Relaxed structures from a DFT study of gaseous SiH3(hfac); name: (hexafluoroacetylacetonato)silane

They can include metastable forms and fragments. An ion may have rearranged or come apart. Learned potentials proposed many of the starting structures.

The neutral form of SiH3(hfac) (5 C, 6 F, 4 H, 2 O and 1 Si atoms, singlet), relaxed in ωB97X-D3(BJ):
18
pbc="F F F"
Si -1.79 1.443 -1.148
H -0.525 1.859 -1.79
H -2.622 0.534 -1.953
H -2.578 2.647 -0.791
F 1.677 -3.043 -0.416
C 1.694 -1.996 -1.263
F 2.888 -1.385 -1.136
F 1.58 -2.453 -2.506
C 0.549 -1.007 -0.905
O -0.335 -0.813 -1.711
C 0.644 -0.407 0.426
C -0.332 0.374 0.94
C -0.24 0.901 2.376
F 0.876 0.493 2.997
F -0.244 2.245 2.369
F -1.293 0.488 3.096
O -1.455 0.765 0.366
H 1.504 -0.644 1.05

The cation of SiH3(hfac) (5 C, 6 F, 4 H, 2 O and 1 Si atoms, charge +1, doublet), relaxed in ωB97X-D3(BJ):
18
pbc="F F F"
Si 1.295 1.422 -0.764
H 2.732 1.296 -0.523
H 0.771 2.572 -1.502
H 2.13 3.802 0.697
F 0.045 0.565 3.33
C -0.944 0.44 2.451
F -1.697 1.538 2.459
F -1.689 -0.617 2.757
C -0.337 0.277 1.036
O 0.448 1.251 0.707
C -0.632 -0.81 0.222
C -0.056 -0.886 -1.043
C -0.327 -2.066 -2.008
F -0.815 -1.582 -3.146
F -1.198 -2.912 -1.468
F 0.825 -2.691 -2.239
O 0.752 -0.006 -1.533
H -1.305 -1.593 0.569

The anion of SiH3(hfac) (5 C, 6 F, 4 H, 2 O and 1 Si atoms, charge -1, doublet), relaxed in ωB97X-D3(BJ):
18
pbc="F F F"
Si -1.894 0.646 -1.035
H -1.16 1.621 -1.908
H -2.778 -0.369 -1.697
H -3.037 1.586 -0.629
F 1.394 -2.661 -1.954
C 1.708 -1.378 -1.633
F 2.887 -1.433 -0.962
F 1.967 -0.76 -2.814
C 0.622 -0.695 -0.846
O -0.534 -0.621 -1.459
C 0.84 -0.235 0.453
C -0.209 0.352 1.148
C -0.079 0.807 2.568
F 1.148 0.546 3.083
F -0.28 2.143 2.719
F -0.979 0.213 3.397
O -1.426 0.594 0.637
H 1.809 -0.355 0.931
